Relaxed surfaces of AlMgIrS4 (Imma)

Miller indices refer to the conventional cell with roughly a = 7.3 Å, b = 7.0 Å, c = 10.1 Å. A slab's termination, or an adsorbate's site, needn't be the most stable one. Unless it was free, the lattice is the bulk crystal's, which may come from another functional.

A (121) slab (8 Al, 8 Ir, 8 Mg and 32 S atoms), relaxed in r2SCAN with the first 22 atoms held:
56
Lattice="7.138 0 0 -3.4948 11.9433 0 0 0 26.2782" pbc="T T F"
Ir 0.107 5.47 10.979
Mg 3.676 5.47 10.979
Mg 1.929 11.442 10.979
Al 1.768 1.773 11.31
S 5.547 3.871 11.601
S 1.829 3.974 11.711
S 0.272 9.773 11.791
S 3.65 9.799 11.864
Ir 1.945 8.205 12.483
S 0.241 6.611 13.103
S 3.619 6.637 13.176
S 5.557 0.493 13.256
S 1.838 0.596 13.365
Al 5.617 2.693 13.657
Mg 1.962 4.968 13.987
Mg 0.214 10.94 13.987
Ir 3.783 10.94 13.987
Al -1.693 7.243 14.317
S 2.085 9.341 14.609
S -1.633 9.444 14.719
S 0.305 3.3 14.799
S 3.683 3.325 14.872
S 0.362 7.281 6.786
S 2.167 1.267 7.027
S 5.436 1.497 7.398
Mg 0.245 0.022 7.912
Mg -1.195 5.942 7.899
Ir 0.319 11.901 8.19
Al 2.227 3 8.436
Al 0.654 8.489 8.543
S 2.016 10.327 8.5
S 3.993 4.393 8.59
S -1.253 10.087 8.671
S 0.185 4.139 8.929
Ir 5.522 2.719 9.469
S 3.545 1.459 9.875
S -0.01 1.082 10.151
S -1.577 6.968 10.155
S 1.701 7.139 10.332
Al -1.59 9.173 10.716
Ir 1.981 1.768 15.492
S 0.299 0.178 16.077
S 3.588 0.183 16.267
S -1.515 6.019 16.3
S 2.086 5.962 16.372
Al 5.498 1.244 16.66
Al 2.02 8.217 16.777
Ir 3.853 4.449 17.014
Mg -1.48 10.274 17.044
Mg 0.275 4.347 17.078
S 2.172 2.886 17.616
S 5.526 2.972 17.958
S 0.139 8.725 17.953
S 3.757 9.073 18.049
Ir -1.892 7.35 18.118
S 4.238 5.63 18.932

A (011) slab (8 Al, 8 Ir, 8 Mg and 32 S atoms), relaxed in r2SCAN with the first 22 atoms held:
56
Lattice="7.138 0 0 -0.2144 12.4848 0 0 0 25.8293" pbc="T T F"
S 6.864 4.043 11.348
S 3.188 10.285 11.348
S 1.558 0.918 11.353
S 5.276 1.061 11.399
S 3.486 4.1 11.399
S 5.02 7.16 11.353
S 1.6 7.303 11.399
S 6.948 10.342 11.399
Al 1.66 5.182 12.108
Al 5.122 11.424 12.108
Mg 5.143 3.029 12.915
Mg 1.467 9.271 12.915
Al 1.488 0.876 13.721
Al 4.95 7.119 13.721
S 6.8 1.958 14.43
S 5.01 4.997 14.43
S 3.124 8.2 14.43
S 1.334 11.24 14.43
S 3.422 2.015 14.481
S 1.59 5.14 14.476
S 6.884 8.258 14.481
S 5.052 11.383 14.476
Mg 1.495 0.914 7.489
S 6.677 6.102 8.467
S 4.917 9.065 8.453
S 1.482 2.98 8.588
S 3.089 12.361 8.584
S 5.269 3.093 8.756
S 3.423 6.214 8.786
S 1.588 9.35 8.761
S 6.783 12.399 8.878
Al 1.432 5.211 8.992
Al 4.855 11.101 9.077
Mg 6.829 8.181 9.842
Mg 3.415 2.044 9.994
Ir 5.124 5.12 10.032
Ir 3.286 8.225 10.032
Ir 6.961 2.002 10.056
Ir 1.442 11.361 10.06
Ir 5.168 0.939 15.77
Ir 3.324 4.076 15.798
Ir 1.487 7.18 15.797
Mg 3.195 10.256 15.835
Ir 6.787 10.298 15.773
Mg 6.919 4.119 15.987
Al 1.755 1.199 16.752
Al 5.178 7.089 16.837
S 3.187 6.086 17.044
S 6.75 12.386 16.951
S 5.022 2.951 17.068
S 1.341 9.207 17.073
S 5.128 9.321 17.241
S 3.307 12.424 17.245
S 1.693 3.235 17.376
S -0.067 6.199 17.362
Mg 5.115 11.386 18.34

A (121) slab (8 Al, 8 Ir, 8 Mg and 32 S atoms), relaxed in r2SCAN with the first 23 atoms held:
56
Lattice="7.138 0 0 -3.4948 11.9433 0 0 0 25.7317" pbc="T T F"
S 3.702 1.141 10.787
S -0.058 1.167 10.86
S -1.614 6.966 10.94
S 1.805 7.069 11.05
Al -1.554 9.167 11.341
Ir 0.107 5.47 11.672
Mg 3.676 5.47 11.672
Mg 1.929 11.442 11.672
Al 1.768 1.773 12.002
S 5.547 3.871 12.294
S 1.829 3.974 12.403
S 0.272 9.773 12.483
S 3.65 9.799 12.556
Ir 1.945 8.205 13.176
S 0.241 6.611 13.795
S 5.557 0.493 13.948
S 3.619 6.637 13.868
S 1.838 0.596 14.057
Al 5.617 2.693 14.349
Mg 1.962 4.968 14.679
Mg 0.214 10.94 14.679
Ir 3.783 10.94 14.679
Al -1.693 7.243 15.01
S 0.103 7.686 7.526
S 3.477 7.721 7.618
S 1.92 1.432 7.748
Ir -1.752 8.937 7.736
S 5.2 1.569 8.045
Mg -0.025 0.155 8.591
Mg -1.767 6.289 8.614
Ir 0.027 11.939 8.775
Al 1.88 3.235 8.998
Al 1.735 8.225 9.015
S -1.625 10.411 9.345
S 1.827 10.467 9.278
S 3.801 4.31 9.352
S -0.069 4.31 9.544
Ir 5.384 2.706 10.168
S 2.105 9.35 15.281
S -1.65 9.454 15.417
S 0.287 3.303 15.469
S 3.67 3.267 15.567
Ir 1.958 1.752 16.171
S 0.278 0.153 16.792
S -1.662 6.054 16.944
S 3.535 0.144 16.994
S 2.065 5.986 17.015
Al 5.462 1.19 17.362
Ir 3.798 4.454 17.479
Al 2.239 8.253 17.45
Mg 0.173 4.483 17.668
Mg -1.382 9.951 17.824
S 2.111 2.951 18.235
S 5.434 3.056 18.516
S 0.494 8.743 18.677
S 3.897 8.771 18.779

A (110) slab (12 Al, 12 Ir, 12 Mg and 48 S atoms), relaxed in r2SCAN with the first 30 atoms held:
84
Lattice="7.138 0 0 0.066 14.2759 0 0 0 29.4179" pbc="T T F"
Al 3.903 1.675 12.193
Al 3.936 8.813 12.193
S 5.697 5.027 13.341
S 5.73 12.165 13.341
S 1.937 5.034 13.418
S 1.97 12.172 13.418
S 5.729 1.607 13.484
Ir 0.264 3.32 13.451
Mg 0.28 6.889 13.451
S 5.762 8.745 13.484
Ir 0.297 10.458 13.451
Mg 0.313 14.027 13.451
S 1.969 1.614 13.561
S 2.002 8.752 13.561
Al 3.763 4.965 14.709
Al 3.796 12.103 14.709
S 0.404 3.186 15.857
S 0.414 6.946 15.934
S 0.437 10.324 15.857
S 0.447 14.084 15.934
Ir 2.102 1.474 15.967
Mg 5.671 1.474 15.967
S 3.823 3.139 16
Ir 2.135 8.612 15.967
Mg 5.704 8.612 15.967
S 3.856 10.277 16
S 3.833 6.899 16.077
S 3.866 14.037 16.077
Al 0.474 5.12 17.225
Al 0.507 12.258 17.225
S 5.389 1.507 8.123
S 1.644 8.374 8.248
S 5.363 8.647 8.22
S 2.25 12.334 8.15
S 1.908 1.436 8.309
S 2.186 5.199 8.271
Mg 4.034 10.764 8.421
Mg 3.635 3.068 8.503
S 5.414 5.408 8.532
Al 0.359 6.457 8.515
Ir 3.679 7.022 8.591
S 5.601 12.573 8.577
Ir 3.777 14.09 8.568
Al 0.012 1.441 9.505
Al 7.052 8.932 9.706
Mg 2.011 12.346 10.614
S 0.081 6.851 10.817
S 3.909 14.01 10.818
S 3.868 3.482 10.887
Mg 1.988 5.023 10.92
S 3.797 6.837 10.858
S 3.855 10.598 10.883
S 0.066 3.45 11.026
Ir 5.504 5.184 10.958
Ir 5.566 12.346 10.961
S 0.155 13.973 10.953
S 0.146 10.689 11.084
S 2.393 8.463 18.33
S 2.205 1.276 18.389
Ir 4.039 6.729 18.449
S 5.566 1.293 18.467
S 2.302 5.087 18.515
Mg 3.961 10.407 18.521
S 2.274 12.155 18.544
Ir 3.994 13.845 18.47
S 5.659 5.02 18.574
S 5.72 8.436 18.601
S 5.684 12.192 18.577
Mg 3.897 3.108 18.734
Al 0.643 8.263 19.747
Al 0.23 1.25 19.838
Ir 5.834 4.94 20.821
Ir 5.807 12.032 20.831
S 4.223 6.69 20.873
Al 5.331 8.714 20.923
S 4.216 13.763 20.865
S 0.277 3.173 21.029
Mg 2.09 4.813 20.962
Mg 2.226 12.369 20.955
S 4.076 3.452 21.189
S 0.379 6.641 21.241
S 0.123 10.022 21.155
S 4.002 10.484 21.158
S 0.274 13.718 21.236

A (001) slab (6 Al, 6 Ir, 6 Mg and 24 S atoms), relaxed in r2SCAN with the first 14 atoms held:
42
Lattice="6.9964 0 0 0 7.2445 0 0 0 28.0831" pbc="T T F"
S 0.153 0 12.219
S 3.346 0 12.219
Ir 1.749 1.811 12.224
S 0.153 3.622 12.228
S 3.346 3.622 12.228
Ir 1.749 5.433 12.224
Al 5.247 3.622 13.642
S 1.749 1.764 14.618
S 1.749 5.481 14.618
Mg 0 0 14.753
Mg 3.498 0 14.753
S 5.247 1.764 14.888
S 5.247 5.481 14.888
Al 1.749 3.622 15.864
S 3.757 3.622 7.105
S 6.737 3.622 7.104
S 3.709 -0.001 7.283
S 6.785 -0.001 7.282
Ir 5.247 1.83 7.425
Ir 5.247 5.413 7.424
Al 1.749 0.001 8.506
Mg 0.056 3.622 9.568
Mg 3.441 3.622 9.569
S 5.247 1.902 9.681
S 5.247 5.341 9.681
S 1.748 1.845 9.843
S 1.749 5.399 9.846
Al 5.248 7.244 10.83
S 6.859 3.584 17.207
S 6.763 0.024 17.328
S 3.49 0.157 17.339
Ir 5.183 1.849 17.274
S 3.612 3.639 17.254
Ir 5.256 5.368 17.321
Al 1.497 0.3 18.796
Al 4.178 6.779 19.452
Mg 6.89 3.166 19.568
S 5.022 1.615 19.742
Mg 3.373 3.578 19.677
S 5.496 5.081 19.819
S 2.211 5.871 20.128
S 1.68 1.937 20.331

A (001) slab (12 Al, 12 Ir, 12 Mg and 48 S atoms), relaxed in r2SCAN:
84
Lattice="7.2445 0 0 0 13.9929 0 0 0 29.5061" pbc="T T F"
S 3.622 7.226 7.14
S 3.622 10.257 7.126
S 0 7.199 7.217
S 0 10.285 7.203
Ir 1.835 8.742 7.368
Ir 5.41 8.742 7.368
Al 0 5.96 9.029
Al 0 11.539 9.003
S 1.8 1.751 9.359
S 5.444 1.751 9.359
Mg 3.622 6.949 9.602
S 1.85 8.746 9.625
S 5.394 8.746 9.625
Mg 3.622 10.544 9.586
Mg 3.622 0.201 9.778
Mg 3.622 3.297 9.791
S 1.887 12.299 9.838
S 5.357 12.299 9.838
S 1.889 5.192 9.856
S 5.355 5.192 9.856
Al 0 1.742 10.654
Al 0 8.754 10.893
S 0 3.631 12.194
Ir 1.821 5.23 12.237
Ir 5.424 5.23 12.237
S 0 6.811 12.191
S 3.622 6.849 12.213
S 3.622 10.642 12.199
S 0 10.682 12.202
Ir 1.821 12.263 12.223
Ir 5.424 12.263 12.223
S 3.622 13.842 12.249
S 0 13.86 12.202
S 3.622 3.653 12.263
Al 3.622 8.749 13.62
Al 3.622 1.747 13.662
S 1.757 5.245 14.642
S 5.488 5.245 14.642
S 1.76 12.246 14.614
S 5.484 12.246 14.614
Mg 0 3.484 14.71
Mg 0 0 14.753
Mg 0 6.996 14.753
Mg 0 10.509 14.797
S 1.76 1.747 14.892
S 5.484 1.747 14.892
S 1.757 8.748 14.864
S 5.488 8.748 14.864
Al 3.622 12.246 15.844
Al 3.622 5.244 15.887
S 3.622 10.34 17.243
S 0 0.133 17.304
S 3.622 0.151 17.257
Ir 1.821 1.73 17.284
Ir 5.424 1.73 17.284
S 0 3.311 17.304
S 3.622 3.351 17.307
S 3.622 7.144 17.293
S 0 7.182 17.315
Ir 1.821 8.763 17.269
Ir 5.424 8.763 17.269
S 0 10.362 17.312
Al 0 5.239 18.613
Al 0 12.251 18.852
S 1.887 1.694 19.668
S 5.357 1.694 19.668
S 1.889 8.801 19.651
S 5.355 8.801 19.651
Mg 3.622 10.696 19.715
Mg 3.622 13.792 19.728
Mg 3.622 3.449 19.92
S 1.85 5.247 19.881
S 5.394 5.247 19.881
Mg 3.622 7.044 19.904
S 1.8 12.242 20.147
S 5.444 12.242 20.147
Al 0 2.454 20.503
Al 0 8.032 20.477
Ir 1.835 5.251 22.138
Ir 5.41 5.251 22.138
S 0 3.708 22.303
S 0 6.794 22.289
S 3.622 3.736 22.38
S 3.622 6.767 22.366
